Relaxed structures: Pm-3m SrZrO3(110) on I-42d CuGaSe2(101)

3 cells of SrZrO3(110) on 2 of CuGaSe2(101), with [1-10] along [010]; the film is strained by −0.3% and −4.5% in the plane and +2.4% along its normal. The learned potential PET-MAD placed the film on the substrate, for up to three pairs of terminations. DFT then relaxed up to 6 Å on each side of the interface, with the rest of the substrate held and the rest of the film rigid, and the same atoms of each slab alone.

The interface (20 Cu, 20 Ga, 63 O, 40 Se, 21 Sr and 21 Zr atoms), relaxed in r2SCAN+rVV10:
185
Lattice="5.5943 0 0 0 12.3769 0 0 0 60.48" pbc="T T F"
Se 3.815 1.667 7.577
Se 1.018 7.855 7.577
Cu 5.514 0.382 8.267
Cu 2.717 6.571 8.267
Cu 5.272 2.949 8.862
Cu 2.475 9.137 8.862
Se 4.3 5.226 9.16
Se 1.503 11.415 9.16
Ga 2.882 1.01 9.668
Ga 0.085 7.199 9.668
Se 1.42 2.841 10.413
Se 4.217 9.029 10.413
Ga 2.802 4.752 11.01
Ga 0.004 10.941 11.01
Se 4.192 0.419 11.648
Se 1.395 6.607 11.648
Cu 5.589 2.265 12.252
Cu 2.792 8.454 12.252
Se 4.217 4.126 12.875
Se 1.42 10.314 12.875
Cu 0 5.989 13.499
Cu 2.797 12.177 13.499
Se 1.399 1.654 14.104
Se 4.196 7.842 14.104
Ga 2.797 3.527 14.747
Ga 0 9.715 14.747
Se 1.377 5.39 15.37
Se 4.174 11.579 15.37
Ga 0 1.065 15.994
Ga 2.797 7.253 15.994
Se 4.196 2.938 16.637
Se 1.399 9.126 16.637
Cu 0 4.791 17.242
Cu 2.797 10.98 17.242
Se 1.42 0.466 17.866
Se 4.217 6.654 17.866
Cu 2.797 2.329 18.489
Cu 0 8.518 18.489
Se 1.399 4.183 19.094
Se 4.196 10.371 19.094
Ga 2.797 6.055 19.737
Ga 0 12.244 19.737
Se 4.174 1.73 20.361
Se 1.377 7.919 20.361
Ga 0 3.593 20.984
Ga 2.797 9.782 20.984
Se 4.196 5.466 21.628
Se 1.399 11.655 21.628
Cu 2.797 1.131 22.232
Cu 0 7.32 22.232
Se 1.42 2.994 22.856
Se 4.217 9.183 22.856
Cu 2.797 4.858 23.48
Cu 0 11.046 23.48
Se 4.196 0.523 24.084
Se 1.399 6.711 24.084
Ga 0 2.396 24.727
Ga 2.797 8.584 24.727
Se 4.174 4.259 25.351
Se 1.377 10.447 25.351
Ga 0 6.122 25.975
Ga 2.797 12.31 25.975
Se 1.361 1.775 26.648
Se 4.216 7.991 26.594
Cu 2.774 3.616 27.198
Cu 5.574 9.857 27.279
Se 1.419 5.497 27.84
Se 4.247 11.791 27.837
Cu 2.901 7.28 28.485
Cu 0.101 1.206 28.664
Se 1.647 9.283 28.887
Se 4.104 3 29.097
Ga 5.473 4.901 29.61
Ga 2.807 11.332 29.742
Ga 5.22 8.77 29.917
Se 4.175 6.72 30.421
Se 1.404 0.663 30.615
Ga 2.746 2.679 31.095
Se 4.266 10.339 31.31
Se 1 4.242 31.606
O 3.423 2.873 32.8
O 3.118 7.41 33.315
O 3.096 11.573 33.41
O 5.381 1.141 33.954
Zr 4.973 3.179 34.094
O 5.255 9.428 34.088
Sr 2.149 9.455 34.147
Zr 4.891 11.515 34.11
Sr 2.236 5.335 34.172
Zr 4.827 7.39 34.18
Sr 2.204 1.167 34.305
O 4.843 5.264 34.301
O 1.092 3.312 35.297
O 1.08 7.215 35.367
O 1.043 11.478 35.419
O 3.88 2.926 35.734
O 4.002 11.571 35.93
O 4.012 7.532 35.965
Zr 2.242 3.228 37.049
O 2.395 5.28 36.989
Zr 2.23 7.375 37.041
O 2.164 9.423 37.049
Zr 2.231 11.486 37.035
O 2.097 1.176 37.103
Sr 4.998 5.374 37.083
Sr 5.03 1.118 37.235
Sr 5.027 9.501 37.182
O 0.841 3.225 38.566
O 3.639 3.225 38.566
O 0.841 7.35 38.566
O 3.639 7.35 38.566
O 0.841 11.476 38.566
O 3.639 11.476 38.566
Sr 2.24 1.162 40.064
O 5.037 1.162 40.064
Zr 5.037 3.225 40.064
Sr 2.24 5.288 40.064
O 5.037 5.288 40.064
Zr 5.037 7.35 40.064
Sr 2.24 9.413 40.064
O 5.037 9.413 40.064
Zr 5.037 11.476 40.064
O 0.841 3.225 41.562
O 3.639 3.225 41.562
O 0.841 7.35 41.562
O 3.639 7.35 41.562
O 0.841 11.476 41.562
O 3.639 11.476 41.562
O 2.24 1.162 43.06
Sr 5.037 1.162 43.06
Zr 2.24 3.225 43.06
O 2.24 5.288 43.06
Sr 5.037 5.288 43.06
Zr 2.24 7.35 43.06
O 2.24 9.413 43.06
Sr 5.037 9.413 43.06
Zr 2.24 11.476 43.06
O 0.841 3.225 44.558
O 3.639 3.225 44.558
O 0.841 7.35 44.558
O 3.639 7.35 44.558
O 0.841 11.476 44.558
O 3.639 11.476 44.558
Sr 2.24 1.162 46.056
O 5.037 1.162 46.056
Zr 5.037 3.225 46.056
Sr 2.24 5.288 46.056
O 5.037 5.288 46.056
Zr 5.037 7.35 46.056
Sr 2.24 9.413 46.056
O 5.037 9.413 46.056
Zr 5.037 11.476 46.056
O 0.841 3.225 47.555
O 3.639 3.225 47.555
O 0.841 7.35 47.555
O 3.639 7.35 47.555
O 0.841 11.476 47.555
O 3.639 11.476 47.555
Sr 4.968 1.165 48.855
Sr 4.968 5.291 48.855
Sr 4.968 9.416 48.855
O 2.254 1.164 49.045
O 2.254 5.29 49.045
O 2.254 9.415 49.045
Zr 2.222 3.227 49.108
Zr 2.222 7.353 49.108
Zr 2.222 11.478 49.108
O 4.029 3.225 50.205
O 4.029 7.351 50.205
O 4.029 11.476 50.205
O 1.133 3.227 50.805
O 1.133 7.353 50.805
O 1.133 11.478 50.805
Sr 2.174 1.166 52.014
Zr 4.875 3.227 51.994
Sr 2.174 5.292 52.014
Zr 4.875 7.353 51.994
Sr 2.174 9.417 52.014
Zr 4.875 11.478 51.994
O 5.269 1.165 52.233
O 5.269 5.29 52.233
O 5.269 9.416 52.233
O 3.18 3.23 52.911
O 3.18 7.355 52.911
O 3.18 11.481 52.911

The strained slab of Pm-3m SrZrO3(110) alone (63 O, 21 Sr and 21 Zr atoms), relaxed in r2SCAN+rVV10:
105
Lattice="5.5943 0 0 0 12.3769 0 0 0 33.6" pbc="T T F"
O 3.191 3.218 6.95
O 3.191 7.345 6.95
O 3.191 11.47 6.951
O 5.268 1.156 7.643
O 5.273 5.282 7.631
O 5.27 9.406 7.641
Sr 2.173 1.156 7.828
Sr 2.174 5.281 7.826
Sr 2.174 9.406 7.829
Zr 4.88 3.22 7.873
Zr 4.88 7.343 7.873
Zr 4.879 11.469 7.875
O 1.13 3.22 9.059
O 1.13 7.343 9.059
O 1.131 11.47 9.059
O 4.025 3.227 9.66
O 4.024 7.339 9.66
O 4.025 11.467 9.661
O 2.241 1.156 10.821
Zr 2.223 3.22 10.759
O 2.233 5.282 10.83
Zr 2.223 7.343 10.759
O 2.238 9.406 10.823
Zr 2.223 11.47 10.759
Sr 4.978 1.157 10.998
Sr 4.981 5.282 11.002
Sr 4.979 9.406 10.999
O 0.838 3.218 12.307
O 3.635 3.218 12.307
O 0.838 7.344 12.307
O 3.635 7.344 12.307
O 0.838 11.469 12.307
O 3.635 11.469 12.307
Sr 2.237 1.155 13.806
O 5.034 1.155 13.806
Zr 5.034 3.218 13.806
Sr 2.237 5.281 13.806
O 5.034 5.281 13.806
Zr 5.034 7.344 13.806
Sr 2.237 9.406 13.806
O 5.034 9.406 13.806
Zr 5.034 11.469 13.806
O 0.838 3.218 15.304
O 3.635 3.218 15.304
O 0.838 7.344 15.304
O 3.635 7.344 15.304
O 0.838 11.469 15.304
O 3.635 11.469 15.304
O 2.237 1.155 16.802
Sr 5.034 1.155 16.802
Zr 2.237 3.218 16.802
O 2.237 5.281 16.802
Sr 5.034 5.281 16.802
Zr 2.237 7.344 16.802
O 2.237 9.406 16.802
Sr 5.034 9.406 16.802
Zr 2.237 11.469 16.802
O 0.838 3.218 18.3
O 3.635 3.218 18.3
O 0.838 7.344 18.3
O 3.635 7.344 18.3
O 0.838 11.469 18.3
O 3.635 11.469 18.3
Sr 2.237 1.155 19.798
O 5.034 1.155 19.798
Zr 5.034 3.218 19.798
Sr 2.237 5.281 19.798
O 5.034 5.281 19.798
Zr 5.034 7.344 19.798
Sr 2.237 9.406 19.798
O 5.034 9.406 19.798
Zr 5.034 11.469 19.798
O 0.838 3.218 21.296
O 3.635 3.218 21.296
O 0.838 7.344 21.296
O 3.635 7.344 21.296
O 0.838 11.469 21.296
O 3.635 11.469 21.296
Sr 4.965 1.158 22.596
Sr 4.965 5.284 22.596
Sr 4.965 9.41 22.596
O 2.25 1.157 22.787
Zr 2.219 3.22 22.849
O 2.25 5.283 22.787
Zr 2.219 7.346 22.849
O 2.25 9.409 22.787
Zr 2.219 11.471 22.849
O 4.026 3.219 23.946
O 4.026 7.344 23.946
O 4.026 11.47 23.946
O 1.13 3.22 24.547
O 1.13 7.346 24.547
O 1.13 11.471 24.547
Zr 4.872 3.22 25.736
Zr 4.872 7.346 25.736
Zr 4.872 11.472 25.736
Sr 2.171 1.159 25.756
Sr 2.171 5.285 25.756
Sr 2.171 9.411 25.756
O 5.266 1.158 25.974
O 5.266 5.284 25.974
O 5.266 9.409 25.974
O 3.177 3.223 26.652
O 3.177 7.348 26.652
O 3.177 11.474 26.652

The interface (20 Cu, 20 Ga, 63 O, 40 Se, 21 Sr and 21 Zr atoms), relaxed in r2SCAN+rVV10:
185
Lattice="5.5943 0 0 0 12.3769 0 0 0 60.48" pbc="T T F"
Se 4.212 5.305 7.543
Se 1.415 11.493 7.543
Se 1.314 2.914 8.555
Se 4.111 9.103 8.555
Ga 2.404 0.838 8.732
Ga 5.201 7.027 8.732
Ga 2.785 4.657 9.328
Ga 5.582 10.845 9.328
Se 4.281 0.423 10.107
Se 1.484 6.612 10.107
Cu 0.112 2.336 10.548
Cu 2.91 8.524 10.548
Se 4.198 4.105 11.245
Se 1.401 10.294 11.245
Cu 5.562 5.978 11.861
Cu 2.765 12.167 11.861
Se 1.393 1.666 12.479
Se 4.191 7.855 12.479
Ga 2.797 3.527 13.12
Ga 0 9.715 13.12
Se 1.377 5.39 13.744
Se 4.174 11.579 13.744
Ga 0 1.065 14.368
Ga 2.797 7.253 14.368
Se 4.196 2.938 15.011
Se 1.399 9.126 15.011
Cu 0 4.791 15.615
Cu 2.797 10.98 15.615
Se 1.42 0.466 16.239
Se 4.217 6.654 16.239
Cu 2.797 2.329 16.863
Cu 0 8.518 16.863
Se 1.399 4.183 17.467
Se 4.196 10.371 17.467
Ga 2.797 6.055 18.11
Ga 0 12.244 18.11
Se 4.174 1.73 18.734
Se 1.377 7.919 18.734
Ga 0 3.593 19.358
Ga 2.797 9.782 19.358
Se 4.196 5.466 20.001
Se 1.399 11.655 20.001
Cu 2.797 1.131 20.605
Cu 0 7.32 20.605
Se 1.42 2.994 21.229
Se 4.217 9.183 21.229
Cu 2.797 4.858 21.853
Cu 0 11.046 21.853
Se 4.196 0.523 22.457
Se 1.399 6.711 22.457
Ga 0 2.396 23.101
Ga 2.797 8.584 23.101
Se 4.174 4.259 23.724
Se 1.377 10.447 23.724
Ga 0 6.122 24.348
Ga 2.797 12.31 24.348
Se 1.399 1.806 24.991
Se 4.196 7.995 24.991
Cu 2.797 3.66 25.596
Cu 0 9.848 25.596
Se 1.42 5.523 26.219
Se 4.217 11.711 26.219
Cu 5.593 1.185 26.833
Cu 2.808 7.382 26.86
Se 4.198 3.061 27.386
Se 1.432 9.252 27.449
Ga 5.579 4.913 28.062
Ga 2.845 11.091 28.134
Se 1.39 0.581 28.675
Se 4.3 6.854 28.678
Ga 2.773 2.501 29.257
Ga 0.164 8.698 29.426
Se 1.355 4.353 29.977
Se 4.214 10.463 30.091
Cu 5.241 0.212 30.165
Cu 2.657 6.322 30.187
Se 3.956 1.882 31.133
Se 1.352 7.85 31.37
Cu 5.223 3.874 31.473
Cu 3.386 8.818 31.725
O 4.702 4.624 33.174
O 4.584 8.777 33.2
O 4.677 0.349 33.384
O 1.132 2.511 33.961
O 1.21 10.778 33.972
Sr 3.652 2.49 34.126
Zr 0.762 8.757 34.124
Zr 0.799 0.448 34.184
Sr 3.658 6.657 34.159
Zr 0.784 4.548 34.261
Sr 3.658 10.784 34.32
O 0.856 6.645 34.413
O 2.64 4.605 35.313
O 2.605 0.5 35.396
O 2.507 8.654 35.409
O 5.393 8.97 35.879
O 5.514 0.439 35.995
O 5.471 4.338 35.97
O 3.833 6.646 36.994
Zr 3.708 0.47 37.079
Zr 3.7 4.567 37.087
Sr 0.856 6.712 37.119
Zr 3.695 8.727 37.069
O 3.581 10.785 37.141
O 3.611 2.522 37.194
Sr 0.896 2.458 37.329
Sr 0.895 10.795 37.297
O 2.306 0.461 38.611
O 5.103 0.461 38.611
O 2.306 4.587 38.611
O 5.103 4.587 38.611
O 2.306 8.712 38.611
O 5.103 8.712 38.611
Zr 0.907 0.461 40.109
O 0.907 2.524 40.109
Sr 3.704 2.524 40.109
Zr 0.907 4.587 40.109
O 0.907 6.649 40.109
Sr 3.704 6.649 40.109
Zr 0.907 8.712 40.109
O 0.907 10.775 40.109
Sr 3.704 10.775 40.109
O 2.306 0.461 41.608
O 5.103 0.461 41.608
O 2.306 4.587 41.608
O 5.103 4.587 41.608
O 2.306 8.712 41.608
O 5.103 8.712 41.608
Zr 3.704 0.461 43.106
Sr 0.907 2.524 43.106
O 3.704 2.524 43.106
Zr 3.704 4.587 43.106
Sr 0.907 6.649 43.106
O 3.704 6.649 43.106
Zr 3.704 8.712 43.106
Sr 0.907 10.775 43.106
O 3.704 10.775 43.106
O 2.306 0.461 44.604
O 5.103 0.461 44.604
O 2.306 4.587 44.604
O 5.103 4.587 44.604
O 2.306 8.712 44.604
O 5.103 8.712 44.604
Zr 0.907 0.461 46.102
O 0.907 2.524 46.102
Sr 3.704 2.524 46.102
Zr 0.907 4.587 46.102
O 0.907 6.649 46.102
Sr 3.704 6.649 46.102
Zr 0.907 8.712 46.102
O 0.907 10.775 46.102
Sr 3.704 10.775 46.102
O 2.306 0.461 47.6
O 5.103 0.461 47.6
O 2.306 4.587 47.6
O 5.103 4.587 47.6
O 2.306 8.712 47.6
O 5.103 8.712 47.6
Sr 0.838 2.527 48.9
Sr 0.838 6.652 48.9
Sr 0.838 10.778 48.9
O 3.718 2.526 49.091
O 3.718 6.651 49.091
O 3.718 10.777 49.091
Zr 3.687 0.463 49.153
Zr 3.687 4.589 49.153
Zr 3.687 8.714 49.153
O 5.493 0.461 50.25
O 5.493 4.587 50.25
O 5.493 8.713 50.25
O 2.598 0.463 50.851
O 2.598 4.589 50.851
O 2.598 8.714 50.851
Zr 0.745 0.463 52.039
Zr 0.745 4.589 52.039
Zr 0.745 8.715 52.039
Sr 3.639 2.528 52.06
Sr 3.639 6.654 52.06
Sr 3.639 10.779 52.06
O 1.139 2.527 52.278
O 1.139 6.652 52.278
O 1.139 10.778 52.278
O 4.644 0.466 52.956
O 4.644 4.591 52.956
O 4.644 8.717 52.956
